Relaxed structures from a DFT study of the hcp Ru(0001) / 14.7 O atoms per nm² / CsCl-type NiAl(110) junction

They can include metastable forms and reference structures, such as a clean host or a free molecule. Learned potentials proposed many of the starting structures, and made any amorphous part.

The stack (Al37Ni37O12Ru65), relaxed in r2SCAN under constraints:
151
Lattice="7.0849 0 0 2.4468 11.5407 0 0 0 36" pbc="T T F"
Ru 3.029 0.592 6.5
Ru 0.493 1.479 6.5
Ru 5.041 2.367 6.5
Ru 2.504 3.255 6.5
Ru 7.052 4.143 6.5
Ru 4.515 5.03 6.5
Ru 1.979 5.918 6.5
Ru 6.527 6.806 6.5
Ru 3.99 7.694 6.5
Ru 8.538 8.581 6.5
Ru 6.001 9.469 6.5
Ru 3.465 10.357 6.5
Ru 8.013 11.245 6.5
Ru 0.003 0 8.635
Ru 4.551 0.888 8.635
Ru 2.014 1.776 8.635
Ru 6.562 2.663 8.635
Ru 4.026 3.551 8.635
Ru 1.489 4.439 8.635
Ru 6.037 5.327 8.635
Ru 3.5 6.214 8.635
Ru 8.048 7.102 8.635
Ru 5.512 7.99 8.635
Ru 2.975 8.878 8.635
Ru 7.523 9.765 8.635
Ru 4.986 10.653 8.635
Ru 3.032 0.596 10.771
Ru 0.497 1.479 10.766
Ru 5.041 2.371 10.77
Ru 2.507 3.262 10.772
Ru 7.053 4.149 10.771
Ru 4.52 5.032 10.774
Ru 1.977 5.922 10.771
Ru 6.533 6.801 10.775
Ru 3.984 7.689 10.767
Ru 8.533 8.577 10.773
Ru 6 9.477 10.77
Ru 3.463 10.363 10.764
Ru 8.011 11.248 10.778
Ru 4.543 0.893 12.906
Ru 2.026 1.764 12.899
Ru 6.563 2.665 12.886
Ru 4.034 3.546 12.939
Ru 1.492 4.451 12.92
Ru 6.039 5.324 12.935
Ru 3.482 6.204 12.915
Ru 8.068 7.1 12.949
Ru 5.507 7.988 12.918
Ru 2.97 8.891 12.902
Ru 7.534 9.768 12.922
Ru 4.98 10.677 12.908
Ru 2.446 11.538 12.926
Ru 3.983 7.719 14.922
Ru 5.989 9.475 14.944
Ru 3.031 0.586 15.031
Ru 0.501 1.483 14.989
Ru 5.08 2.362 15.026
Ru 2.509 3.23 14.981
Ru 7.038 4.118 14.987
Ru 4.499 5.059 15.001
Ru 6.532 6.826 14.992
Ru 8.553 8.585 14.988
Ru 3.488 10.339 14.999
Ru 1.998 5.946 15.075
Ru 8.004 11.237 15.077
Ni 1.978 1.78 17.047
Ni 4.489 0.974 17.147
Ni 6.681 2.667 17.139
Ni 1.475 4.239 17.064
Al 5.312 8.099 17.061
Al 6.962 0.339 17.235
Al 3.931 3.269 17.194
Al 6.22 4.965 17.309
O 2.053 6.046 17.268
Al 7.443 10.07 17.274
O 4.43 5.007 17.39
O 6.46 6.756 17.382
O 3.43 10.498 17.66
O 8.39 8.609 17.781
O 5.863 9.586 17.835
O 3.999 7.749 18.166
Al 5.041 11.174 18.278
Al 7.948 6.927 18.363
Al 2.864 9.043 18.4
Al 3.49 6.081 18.482
Ni 3.15 1.974 19.119
Ni 5.273 0.378 19.248
Ni 0.667 1.655 19.154
Ni 5.473 2.718 19.222
Ni 7.52 4.04 19.163
O 2.173 6.484 19.645
O 4.631 5.707 19.927
O 7.069 7.376 19.969
O 4.842 10.546 20.015
O 2.581 9.049 20.136
Al 6.374 5.809 20.631
Al 4.155 4.207 20.943
Al 1.792 2.753 21.019
Al 1.677 7.629 20.99
Al 6.416 10.931 20.992
Al 6.476 1.134 21.13
Ni 1.655 0.397 21.233
Ni 4.178 1.816 21.248
Ni 1.731 5.087 21.219
Al 4.093 9.324 21.17
Ni 6.517 3.523 21.313
Ni 8.689 10.319 21.265
Ni 6.392 8.504 21.394
Ni 4.163 6.896 21.465
Ni 2.997 3.523 23.099
Ni 5.368 5.14 23.101
Ni 7.715 6.792 23.131
Ni 5.27 0.201 23.151
Al 2.944 1.033 23.176
Ni 0.623 1.861 23.157
Al 5.326 2.674 23.212
Al 7.715 4.33 23.192
Al 2.949 5.941 23.194
Ni 2.969 8.403 23.169
Al 7.724 9.272 23.195
Ni 5.366 10.09 23.165
Al 3 10.924 23.179
Al 5.362 7.609 23.271
Ni 1.771 0.18 25.184
Al 6.5 1.004 25.184
Ni 4.145 1.829 25.184
Al 1.789 2.653 25.184
Ni 6.518 3.477 25.184
Al 4.163 4.302 25.184
Ni 1.807 5.126 25.184
Al 6.537 5.95 25.184
Ni 4.181 6.775 25.184
Al 1.825 7.599 25.184
Ni 6.555 8.423 25.184
Al 4.199 9.248 25.184
Ni 8.929 10.072 25.184
Al 6.573 10.896 25.184
Ni 5.313 0.18 27.201
Al 2.958 1.004 27.201
Ni 0.602 1.829 27.201
Al 5.331 2.653 27.201
Ni 2.976 3.477 27.201
Al 7.705 4.302 27.201
Ni 5.35 5.126 27.201
Al 2.994 5.95 27.201
Ni 7.723 6.775 27.201
Al 5.368 7.599 27.201
Ni 3.012 8.423 27.201
Al 7.742 9.248 27.201
Ni 5.386 10.072 27.201
Al 3.031 10.896 27.201

The stack (Al38Ni38O12Ru65), relaxed in r2SCAN under constraints:
153
Lattice="7.0849 0 0 2.4468 11.5407 0 0 0 36" pbc="T T F"
Ru 3.029 0.592 6.5
Ru 0.493 1.479 6.5
Ru 5.041 2.367 6.5
Ru 2.504 3.255 6.5
Ru 7.052 4.143 6.5
Ru 4.515 5.03 6.5
Ru 1.979 5.918 6.5
Ru 6.527 6.806 6.5
Ru 3.99 7.694 6.5
Ru 8.538 8.581 6.5
Ru 6.001 9.469 6.5
Ru 3.465 10.357 6.5
Ru 8.013 11.245 6.5
Ru 0.003 0 8.635
Ru 4.551 0.888 8.635
Ru 2.014 1.776 8.635
Ru 6.562 2.663 8.635
Ru 4.026 3.551 8.635
Ru 1.489 4.439 8.635
Ru 6.037 5.327 8.635
Ru 3.5 6.214 8.635
Ru 8.048 7.102 8.635
Ru 5.512 7.99 8.635
Ru 2.975 8.878 8.635
Ru 7.523 9.765 8.635
Ru 4.986 10.653 8.635
Ru 3.023 0.587 10.77
Ru 0.481 1.476 10.768
Ru 5.033 2.368 10.773
Ru 2.493 3.26 10.768
Ru 7.051 4.148 10.773
Ru 4.512 5.04 10.775
Ru 1.979 5.923 10.77
Ru 6.528 6.814 10.777
Ru 3.995 7.697 10.775
Ru 8.541 8.583 10.771
Ru 6.006 9.468 10.764
Ru 3.467 10.354 10.771
Ru 8.014 11.237 10.777
Ru 4.547 0.89 12.892
Ru 1.987 1.792 12.879
Ru 6.543 2.669 12.881
Ru 4.012 3.543 12.881
Ru 1.488 4.446 12.925
Ru 6.04 5.326 12.927
Ru 3.503 6.22 12.946
Ru 8.061 7.1 12.927
Ru 5.511 7.991 12.947
Ru 2.975 8.88 12.928
Ru 7.523 9.757 12.946
Ru 4.998 10.64 12.919
Ru 2.453 11.531 12.917
Ru 2.984 0.655 14.958
Ru 0.428 1.516 14.995
Ru 5.007 2.368 15.046
Ru 2.47 3.21 15.008
Ru 7.049 4.104 15.026
Ru 4.528 4.965 14.989
Ru 2.002 5.906 15.006
Ru 6.554 6.807 14.976
Ru 3.997 7.736 15
Ru 8.562 8.556 14.981
Ru 6.007 9.464 15.001
Ru 3.508 10.354 14.987
Ru 8.048 11.267 15.038
Al 4.938 6.294 17.045
Al 6.439 11.31 17.006
Ni 3.47 2.107 17.114
O 8.647 8.454 17.135
Al 1.382 0.631 17.203
Ni 5.971 1.279 17.205
Ni 0.913 2.909 17.201
Ni 5.538 3.766 17.186
Ni 3.189 4.392 17.181
O 2.038 5.914 17.225
Al 8.923 10.223 17.221
O 6.63 6.802 17.289
O 6.068 9.557 17.283
Al 7.505 5.215 17.353
O 4.06 7.803 17.439
O 3.584 10.389 17.431
Al 7.143 8.324 18.198
Al 2.58 7.234 18.269
Al 4.657 9.297 18.519
O 8.024 10.049 18.869
Ni 2.864 0.95 19.123
Ni 4.812 2.433 19.193
Ni 2.325 3.217 19.182
Ni 6.948 3.882 19.246
Al 5.395 0.217 19.324
Ni 7.402 1.52 19.278
Al 4.586 4.71 19.259
O 3.657 6.258 19.418
O 5.828 8.183 19.405
O 8.392 7.64 19.471
O 5.28 10.671 19.674
O 3.291 9.329 19.893
Al 8.642 9.254 20.473
Al 3.867 10.991 20.79
Al 1.373 4.431 21.092
Al 6.078 7.724 21.094
Al 6.202 2.742 21.215
Al 3.7 6.165 21.231
Al 3.896 1.235 21.304
Ni 1.539 1.916 21.3
Ni 3.791 3.643 21.303
Ni 6.1 5.216 21.321
Ni 6.29 0.288 21.437
Ni 8.385 6.875 21.366
Ni 6.435 10.285 21.369
Ni 3.814 8.535 21.593
Ni 7.43 8.641 23.068
Ni 2.586 0.322 23.192
Ni 2.548 5.249 23.173
Ni 4.97 6.958 23.203
Ni 2.711 10.251 23.223
Al 0.304 1.193 23.298
Ni 5.033 2.025 23.287
Al 2.623 2.811 23.272
Ni 7.349 3.644 23.259
Al 4.955 4.479 23.268
Al 7.301 6.119 23.267
Al 2.571 7.722 23.3
Al 5.099 9.445 23.263
Al 7.436 11.086 23.304
Ni 6.136 0.36 25.26
Al 3.781 1.184 25.26
Ni 1.425 2.008 25.26
Al 6.154 2.833 25.26
Ni 3.799 3.657 25.26
Al 1.443 4.481 25.26
Ni 6.173 5.306 25.26
Al 3.817 6.13 25.26
Ni 8.546 6.954 25.26
Al 6.191 7.779 25.26
Ni 3.835 8.603 25.26
Al 8.565 9.427 25.26
Ni 6.209 10.252 25.26
Al 3.854 11.076 25.26
Ni 2.594 0.36 27.277
Al 7.323 1.184 27.277
Ni 4.967 2.008 27.277
Al 2.612 2.833 27.277
Ni 7.341 3.657 27.277
Al 4.986 4.481 27.277
Ni 2.63 5.306 27.277
Al 7.36 6.13 27.277
Ni 5.004 6.954 27.277
Al 2.648 7.779 27.277
Ni 7.378 8.603 27.277
Al 5.022 9.427 27.277
Ni 2.667 10.252 27.277
Al 7.396 11.076 27.277

The stack (Al38Ni38O12Ru65), relaxed in r2SCAN under constraints:
153
Lattice="7.0849 0 0 2.4468 11.5407 0 0 0 36" pbc="T T F"
Ru 3.029 0.592 6.5
Ru 0.493 1.479 6.5
Ru 5.041 2.367 6.5
Ru 2.504 3.255 6.5
Ru 7.052 4.143 6.5
Ru 4.515 5.03 6.5
Ru 1.979 5.918 6.5
Ru 6.527 6.806 6.5
Ru 3.99 7.694 6.5
Ru 8.538 8.581 6.5
Ru 6.001 9.469 6.5
Ru 3.465 10.357 6.5
Ru 8.013 11.245 6.5
Ru 0.003 0 8.635
Ru 4.551 0.888 8.635
Ru 2.014 1.776 8.635
Ru 6.562 2.663 8.635
Ru 4.026 3.551 8.635
Ru 1.489 4.439 8.635
Ru 6.037 5.327 8.635
Ru 3.5 6.214 8.635
Ru 8.048 7.102 8.635
Ru 5.512 7.99 8.635
Ru 2.975 8.878 8.635
Ru 7.523 9.765 8.635
Ru 4.986 10.653 8.635
Ru 3.02 0.594 10.767
Ru 0.5 1.478 10.766
Ru 5.037 2.374 10.764
Ru 2.494 3.264 10.781
Ru 7.054 4.165 10.769
Ru 4.515 5.047 10.779
Ru 1.98 5.918 10.776
Ru 6.529 6.809 10.782
Ru 3.988 7.697 10.769
Ru 8.54 8.582 10.775
Ru 6 9.476 10.786
Ru 3.464 10.36 10.77
Ru 8.016 11.241 10.769
Ru 7.08 0.008 12.925
Ru 4.549 0.872 12.879
Ru 2.02 1.783 12.918
Ru 6.574 2.692 12.867
Ru 4.031 3.572 12.902
Ru 1.474 4.458 12.95
Ru 6.046 5.339 12.945
Ru 3.494 6.229 12.936
Ru 8.038 7.101 12.915
Ru 5.509 7.981 12.899
Ru 2.984 8.874 12.926
Ru 7.521 9.762 12.926
Ru 4.98 10.655 12.956
Ru 0.478 1.524 14.916
Ru 5.06 2.377 14.87
Ru 3.072 0.673 14.985
Ru 2.539 3.284 14.979
Ru 7.018 4.171 15.041
Ru 4.519 5.055 15.03
Ru 1.974 5.928 15.049
Ru 3.996 7.696 15.045
Ru 8.56 8.549 15.007
Ru 3.381 10.341 14.99
Ru 7.977 11.272 14.962
Ru 6.52 6.834 15.088
Ru 6.004 9.444 15.051
O 0.592 1.53 16.892
Al 5.03 10.557 17.041
Al 4.619 3.196 17.134
Ni 5.975 5.534 17.092
Ni 3.417 6.368 17.142
O 3.014 0.781 17.178
O 2.808 3.381 17.198
Ni 8.037 6.985 17.2
Ni 5.466 7.925 17.169
Al 7.57 9.289 17.225
Ni 2.896 8.617 17.256
O 3.236 10.535 17.399
Al 1.447 4.65 17.485
O 7.68 11.007 17.647
Al 6.663 0.45 17.764
Al 1.89 2.039 17.998
O 5.403 1.827 18.259
O 5.21 4.225 18.522
O 0.757 3.364 18.566
Al 4.064 0.545 18.738
O 5.36 10.559 18.854
Ni 6.64 6.697 19.217
Al 6.32 2.998 19.342
Ni 1.993 6.239 19.288
Ni 4.112 7.788 19.318
Ni 6.299 8.902 19.332
Al 3.604 10.279 19.296
O 0.459 0.47 19.357
Al 4.222 5.463 19.357
Ni 8.774 8.601 19.434
O 2.911 1.815 19.451
O 4.726 0.166 20.346
Al 2.783 2.38 21.138
Al 0.451 0.647 21.198
Al 7.598 5.482 21.181
Al 7.689 10.256 21.173
Al 2.817 7.246 21.327
Ni 2.884 4.809 21.405
Ni 5.227 6.398 21.381
Ni 7.47 7.888 21.366
Al 5.179 8.838 21.409
Ni 5.267 1.625 21.532
Ni 2.921 9.666 21.476
Ni 7.438 3.089 21.559
Al 5.18 3.983 21.556
Ni 5.231 11.303 21.59
Ni 1.634 1.479 23.269
Ni 8.778 11.324 23.302
Al 4 0.649 23.411
Ni 3.94 3.097 23.379
Al 1.652 3.956 23.372
Ni 6.416 4.821 23.429
Al 4.013 5.603 23.405
Ni 1.643 6.406 23.353
Al 6.378 7.244 23.402
Ni 4.005 8.043 23.394
Al 8.738 8.854 23.378
Ni 6.446 9.723 23.374
Al 4.043 10.532 23.418
Al 6.354 2.287 23.481
Al 0.436 0.647 25.399
Ni 5.165 1.472 25.399
Al 2.81 2.296 25.399
Ni 7.539 3.12 25.399
Al 5.184 3.945 25.399
Ni 2.828 4.769 25.399
Al 7.557 5.593 25.399
Ni 5.202 6.418 25.399
Al 2.846 7.242 25.399
Ni 7.576 8.066 25.399
Al 5.22 8.891 25.399
Ni 2.865 9.715 25.399
Al 7.594 10.539 25.399
Ni 5.238 11.364 25.399
Al 3.978 0.647 27.416
Ni 1.623 1.472 27.416
Al 6.352 2.296 27.416
Ni 3.997 3.12 27.416
Al 1.641 3.945 27.416
Ni 6.371 4.769 27.416
Al 4.015 5.593 27.416
Ni 1.659 6.418 27.416
Al 6.389 7.242 27.416
Ni 4.033 8.066 27.416
Al 8.763 8.891 27.416
Ni 6.407 9.715 27.416
Al 4.051 10.539 27.416
Ni 8.781 11.364 27.416

The stack (Al37Ni37O12Ru65), relaxed in r2SCAN under constraints:
151
Lattice="7.0849 0 0 2.4468 11.5407 0 0 0 36" pbc="T T F"
Ru 3.029 0.592 6.5
Ru 0.493 1.479 6.5
Ru 5.041 2.367 6.5
Ru 2.504 3.255 6.5
Ru 7.052 4.143 6.5
Ru 4.515 5.03 6.5
Ru 1.979 5.918 6.5
Ru 6.527 6.806 6.5
Ru 3.99 7.694 6.5
Ru 8.538 8.581 6.5
Ru 6.001 9.469 6.5
Ru 3.465 10.357 6.5
Ru 8.013 11.245 6.5
Ru 0.003 0 8.635
Ru 4.551 0.888 8.635
Ru 2.014 1.776 8.635
Ru 6.562 2.663 8.635
Ru 4.026 3.551 8.635
Ru 1.489 4.439 8.635
Ru 6.037 5.327 8.635
Ru 3.5 6.214 8.635
Ru 8.048 7.102 8.635
Ru 5.512 7.99 8.635
Ru 2.975 8.878 8.635
Ru 7.523 9.765 8.635
Ru 4.986 10.653 8.635
Ru 3.033 0.6 10.779
Ru 0.498 1.479 10.777
Ru 5.042 2.368 10.777
Ru 2.511 3.254 10.781
Ru 7.051 4.14 10.779
Ru 4.524 5.023 10.766
Ru 1.975 5.915 10.766
Ru 6.529 6.796 10.768
Ru 3.983 7.69 10.765
Ru 8.532 8.58 10.77
Ru 5.997 9.476 10.768
Ru 3.461 10.367 10.765
Ru 8.011 11.252 10.782
Ru 4.541 0.89 12.925
Ru 2.026 1.763 12.919
Ru 6.562 2.655 12.907
Ru 1.491 4.439 12.918
Ru 6.042 5.315 12.943
Ru 3.489 6.193 12.893
Ru 8.061 7.098 12.917
Ru 5.505 7.987 12.897
Ru 2.972 8.889 12.895
Ru 7.53 9.767 12.906
Ru 4.978 10.678 12.906
Ru 9.53 11.54 12.939
Ru 4.039 3.534 12.96
Ru 3.943 7.701 14.918
Ru 5.994 9.477 14.927
Ru 0.514 1.472 15.019
Ru 2.504 3.239 15.022
Ru 7.064 4.12 15.034
Ru 4.478 5.059 15.001
Ru 1.99 5.927 14.987
Ru 6.537 6.838 14.974
Ru 8.57 8.554 14.977
Ru 3.486 10.323 14.985
Ru 3.034 0.578 15.071
Ru 5.081 2.337 15.062
Ru 8.001 11.22 15.104
Ni 1.607 4.363 17.035
Al 5.181 8.219 17.033
Ni 1.987 1.793 17.132
Al 6.97 0.283 17.24
Ni 4.514 0.932 17.231
Ni 6.699 2.64 17.189
Al 6.255 5.042 17.25
O 6.407 6.908 17.21
Al 4.002 3.234 17.256
Al 7.396 10.01 17.255
O 4.47 4.997 17.419
O 8.336 8.592 17.906
O 5.84 9.589 17.942
O 3.382 10.493 17.906
O 2.025 5.94 18.267
O 4.014 7.758 18.3
Al 7.698 6.967 18.46
Al 5.036 11.14 18.471
Al 3.694 6.062 18.578
Al 2.8 8.998 18.563
O 6.788 5.325 18.949
Ni 3.137 1.989 19.223
Ni 0.67 1.438 19.275
Ni 5.518 2.611 19.35
Ni 7.782 3.716 19.259
Ni 5.205 0.314 19.396
O 4.508 5.637 20.105
O 7.3 7.327 20.209
O 4.833 10.436 20.197
O 2.563 8.851 20.302
Al 6.373 5.715 20.673
Al 4.097 4.089 21.1
Al 1.764 2.621 21.194
Al 6.406 10.811 21.173
Al 6.44 1.033 21.283
Al 4.082 9.187 21.338
Ni 1.608 0.246 21.428
Ni 4.134 1.701 21.398
Al 1.677 7.543 21.35
Ni 8.689 10.19 21.44
Ni 6.501 3.46 21.483
Ni 1.7 4.999 21.548
Ni 3.981 6.734 21.616
Ni 6.375 8.377 21.598
Ni 5.242 0.08 23.328
Ni 0.59 1.729 23.328
Ni 2.966 3.371 23.317
Ni 5.319 5.016 23.28
Al 2.916 0.898 23.356
Al 5.294 2.549 23.377
Al 7.658 4.181 23.422
Al 2.921 5.805 23.434
Ni 7.656 6.653 23.39
Al 5.301 7.47 23.432
Ni 2.946 8.296 23.389
Al 7.69 9.158 23.399
Ni 5.332 9.955 23.354
Al 2.966 10.797 23.371
Ni 1.732 0.049 25.382
Al 6.461 0.873 25.382
Ni 4.105 1.698 25.382
Al 1.75 2.522 25.382
Ni 6.479 3.346 25.382
Al 4.124 4.171 25.382
Ni 1.768 4.995 25.382
Al 6.498 5.819 25.382
Ni 4.142 6.644 25.382
Al 1.786 7.468 25.382
Ni 6.516 8.292 25.382
Al 4.16 9.117 25.382
Ni 8.89 9.941 25.382
Al 6.534 10.765 25.382
Ni 5.274 0.049 27.399
Al 2.919 0.873 27.399
Ni 0.563 1.698 27.399
Al 5.292 2.522 27.399
Ni 2.937 3.346 27.399
Al 7.666 4.171 27.399
Ni 5.311 4.995 27.399
Al 2.955 5.819 27.399
Ni 7.684 6.644 27.399
Al 5.329 7.468 27.399
Ni 2.973 8.292 27.399
Al 7.703 9.117 27.399
Ni 5.347 9.941 27.399
Al 2.992 10.765 27.399

The stack (Al38Ni38O12Ru65), relaxed in r2SCAN under constraints:
153
Lattice="7.0849 0 0 2.4468 11.5407 0 0 0 36" pbc="T T F"
Ru 3.029 0.592 6.5
Ru 0.493 1.479 6.5
Ru 5.041 2.367 6.5
Ru 2.504 3.255 6.5
Ru 7.052 4.143 6.5
Ru 4.515 5.03 6.5
Ru 1.979 5.918 6.5
Ru 6.527 6.806 6.5
Ru 3.99 7.694 6.5
Ru 8.538 8.581 6.5
Ru 6.001 9.469 6.5
Ru 3.465 10.357 6.5
Ru 8.013 11.245 6.5
Ru 0.003 0 8.635
Ru 4.551 0.888 8.635
Ru 2.014 1.776 8.635
Ru 6.562 2.663 8.635
Ru 4.026 3.551 8.635
Ru 1.489 4.439 8.635
Ru 6.037 5.327 8.635
Ru 3.5 6.214 8.635
Ru 8.048 7.102 8.635
Ru 5.512 7.99 8.635
Ru 2.975 8.878 8.635
Ru 7.523 9.765 8.635
Ru 4.986 10.653 8.635
Ru 3.03 0.594 10.791
Ru 0.496 1.479 10.784
Ru 5.048 2.361 10.786
Ru 2.504 3.247 10.782
Ru 7.058 4.128 10.773
Ru 4.516 5.015 10.765
Ru 1.977 5.896 10.769
Ru 6.525 6.795 10.761
Ru 3.98 7.691 10.755
Ru 8.526 8.59 10.763
Ru 5.997 9.488 10.769
Ru 3.467 10.377 10.771
Ru 8.012 11.251 10.788
Ru 2.962 8.906 12.848
Ru 4.54 0.889 12.933
Ru 2.017 1.756 12.944
Ru 6.563 2.659 12.945
Ru 4.024 3.52 12.938
Ru 1.481 4.417 12.934
Ru 6.043 5.296 12.888
Ru 3.499 6.199 12.879
Ru 8.067 7.093 12.891
Ru 5.509 8 12.857
Ru 7.508 9.775 12.925
Ru 7.082 0.008 12.966
Ru 4.983 10.67 12.964
Ru 4.527 5.031 14.938
Ru 6.522 6.807 14.905
Ru 3.954 7.713 14.872
Ru 8.551 8.561 14.945
Ru 2 5.877 14.993
Ru 5.965 9.403 14.993
Ru 3.457 10.303 15.003
Ru 3.031 0.578 15.123
Ru 0.502 1.5 15.076
Ru 5.067 2.369 15.086
Ru 2.507 3.241 15.054
Ru 7.051 4.151 15.059
Ru 8.012 11.226 15.088
Al 4.806 6.829 16.924
Al 7.882 7.014 17.06
Ni 1.501 4.203 17.237
Al 7.508 10.006 17.216
Al 6.982 0.335 17.314
Ni 4.565 0.946 17.258
Ni 1.992 1.841 17.25
Ni 6.61 2.738 17.256
Al 4.024 3.352 17.254
Al 5.027 10.992 17.497
O 4.438 5.159 17.641
O 3.363 10.336 17.679
O 1.968 5.971 17.786
O 5.925 9.417 17.781
O 8.37 8.561 17.869
O 6.35 6.702 18.003
O 4.08 7.614 18.46
Al 2.854 8.901 18.536
Al 5.983 4.928 18.623
Al 3.218 5.714 19.001
Al 5.832 8.14 19.067
Ni 3.173 0.95 19.306
Ni 5.455 0.16 19.37
Ni 0.761 1.291 19.387
Ni 5.326 2.546 19.351
Ni 2.833 3.247 19.397
Ni 7.613 3.604 19.378
O 4.97 5.679 20.091
O 7.038 7.42 20.301
O 2.499 9.07 20.26
O 5.273 9.352 20.276
O 2.487 6.499 20.406
Al 6.262 10.863 21.014
Al 4.215 4.152 21.161
Al 8.645 7.752 21.213
Al 6.399 1.137 21.334
Al 6.453 5.922 21.309
Ni 4.019 1.766 21.437
Al 1.688 2.61 21.382
Ni 1.767 4.955 21.419
Al 3.897 9.339 21.449
Ni 1.631 0.275 21.531
Ni 6.501 3.512 21.54
Ni 8.611 10.342 21.472
Ni 4.016 6.749 21.709
Ni 6.326 8.481 21.795
Ni 5.167 0.185 23.367
Al 2.847 1.005 23.446
Al 5.221 2.64 23.423
Ni 2.899 3.474 23.4
Al 7.62 4.327 23.446
Ni 5.234 5.08 23.37
Ni 7.607 6.818 23.385
Ni 2.848 8.38 23.413
Ni 5.246 10.102 23.404
Al 2.889 10.913 23.443
Ni 0.486 1.843 23.467
Al 2.827 5.91 23.493
Al 5.202 7.56 23.547
Al 7.652 9.293 23.48
Ni 1.651 0.166 25.452
Al 6.381 0.991 25.452
Ni 4.025 1.815 25.452
Al 1.67 2.639 25.452
Ni 6.399 3.464 25.452
Al 4.043 4.288 25.452
Ni 1.688 5.112 25.452
Al 6.417 5.937 25.452
Ni 4.062 6.761 25.452
Al 1.706 7.585 25.452
Ni 6.435 8.41 25.452
Al 4.08 9.234 25.452
Ni 8.809 10.058 25.452
Al 6.454 10.883 25.452
Ni 5.194 0.166 27.469
Al 2.838 0.991 27.469
Ni 0.483 1.815 27.469
Al 5.212 2.639 27.469
Ni 2.856 3.464 27.469
Al 7.586 4.288 27.469
Ni 5.23 5.112 27.469
Al 2.875 5.937 27.469
Ni 7.604 6.761 27.469
Al 5.249 7.585 27.469
Ni 2.893 8.41 27.469
Al 7.622 9.234 27.469
Ni 5.267 10.058 27.469
Al 2.911 10.883 27.469

The stack (Al37Ni37O12Ru65), relaxed in r2SCAN under constraints:
151
Lattice="7.0849 0 0 2.4468 11.5407 0 0 0 36" pbc="T T F"
Ru 3.029 0.592 6.5
Ru 0.493 1.479 6.5
Ru 5.041 2.367 6.5
Ru 2.504 3.255 6.5
Ru 7.052 4.143 6.5
Ru 4.515 5.03 6.5
Ru 1.979 5.918 6.5
Ru 6.527 6.806 6.5
Ru 3.99 7.694 6.5
Ru 8.538 8.581 6.5
Ru 6.001 9.469 6.5
Ru 3.465 10.357 6.5
Ru 8.013 11.245 6.5
Ru 0.003 0 8.635
Ru 4.551 0.888 8.635
Ru 2.014 1.776 8.635
Ru 6.562 2.663 8.635
Ru 4.026 3.551 8.635
Ru 1.489 4.439 8.635
Ru 6.037 5.327 8.635
Ru 3.5 6.214 8.635
Ru 8.048 7.102 8.635
Ru 5.512 7.99 8.635
Ru 2.975 8.878 8.635
Ru 7.523 9.765 8.635
Ru 4.986 10.653 8.635
Ru 3.029 0.596 10.785
Ru 0.493 1.477 10.784
Ru 5.047 2.362 10.78
Ru 2.498 3.249 10.776
Ru 7.053 4.129 10.77
Ru 4.51 5.023 10.763
Ru 1.971 5.907 10.773
Ru 6.528 6.808 10.758
Ru 3.976 7.704 10.762
Ru 8.535 8.59 10.774
Ru 6.002 9.489 10.768
Ru 3.463 10.368 10.779
Ru 8.014 11.25 10.792
Ru 4.539 0.898 12.922
Ru 2.013 1.755 12.941
Ru 6.556 2.664 12.934
Ru 4.021 3.527 12.902
Ru 1.481 4.428 12.912
Ru 6.039 5.313 12.878
Ru 3.492 6.221 12.886
Ru 8.053 7.098 12.907
Ru 5.501 8.003 12.873
Ru 2.97 8.896 12.906
Ru 4.99 10.673 12.942
Ru 7.081 0.003 12.965
Ru 7.514 9.778 12.952
Ru 4.513 5.037 14.943
Ru 6.483 6.799 14.912
Ru 3.993 7.68 14.922
Ru 0.502 1.51 15.044
Ru 2.517 3.239 15.033
Ru 7.016 4.143 15.018
Ru 1.976 5.877 14.997
Ru 8.554 8.542 14.987
Ru 5.964 9.43 14.957
Ru 3.508 10.341 15.029
Ru 3.047 0.595 15.077
Ru 5.055 2.396 15.066
Ru 7.984 11.291 15.098
Ni 1.437 4.239 17.01
Al 4.859 6.305 17.077
Al 7.802 6.801 17.125
Al 7.544 9.986 17.149
Ni 4.47 1.195 17.247
Ni 2.048 1.835 17.168
Ni 6.606 2.681 17.225
O 8.54 8.45 17.203
O 3.592 10.371 17.214
Al 7.03 0.273 17.287
Al 4.016 3.537 17.311
O 6.264 6.968 17.933
O 6.081 9.692 18.015
O 3.893 7.61 18.051
O 4.083 5.105 18.172
O 1.456 5.657 18.311
Al 4.919 11.053 18.309
Al 2.729 9.108 18.421
O 8.642 10.583 18.497
Al 5.423 8.287 18.836
Al 2.927 6.347 19.013
Ni 0.742 1.825 19.223
Ni 7.584 4.283 19.344
Ni 3.194 1.565 19.351
Ni 5.528 2.858 19.44
Ni 5.457 0.498 19.487
O 4.179 9.678 19.514
O 2.061 7.918 19.654
O 5.849 7.622 20.398
O 3.443 5.909 20.606
Al 1.824 3.079 21.11
Al 6.544 1.524 21.345
Al 4.11 9.876 21.322
Al 6.52 11.41 21.323
Al 4.312 4.597 21.367
Al 6.618 6.331 21.36
Al 1.784 8.17 21.379
Ni 1.785 0.733 21.452
Ni 4.174 2.273 21.489
Ni 6.574 3.956 21.513
Ni 1.687 5.437 21.566
Ni 8.835 10.654 21.589
Ni 4.249 7.437 21.723
Ni 6.518 9.016 21.673
Al 2.95 1.516 23.44
Ni 0.624 2.361 23.406
Ni 2.986 3.959 23.39
Ni 5.345 5.616 23.432
Ni 7.726 7.264 23.39
Ni 3.014 8.957 23.378
Ni 5.361 10.611 23.409
Al 3.027 11.442 23.44
Ni 5.294 0.727 23.463
Al 5.345 3.148 23.469
Al 7.696 4.79 23.505
Al 2.976 6.449 23.469
Al 7.744 9.783 23.498
Al 5.388 8.123 23.567
Ni 1.768 0.697 25.463
Al 6.497 1.521 25.463
Ni 4.141 2.346 25.463
Al 1.786 3.17 25.463
Ni 6.515 3.994 25.463
Al 4.16 4.819 25.463
Ni 1.804 5.643 25.463
Al 6.533 6.467 25.463
Ni 4.178 7.292 25.463
Al 1.822 8.116 25.463
Ni 6.552 8.94 25.463
Al 4.196 9.765 25.463
Ni 8.926 10.589 25.463
Al 6.57 11.413 25.463
Ni 5.31 0.697 27.48
Al 2.955 1.521 27.48
Ni 0.599 2.346 27.48
Al 5.328 3.17 27.48
Ni 2.973 3.994 27.48
Al 7.702 4.819 27.48
Ni 5.347 5.643 27.48
Al 2.991 6.467 27.48
Ni 7.72 7.292 27.48
Al 5.365 8.116 27.48
Ni 3.009 8.94 27.48
Al 7.739 9.765 27.48
Ni 5.383 10.589 27.48
Al 3.028 11.413 27.48
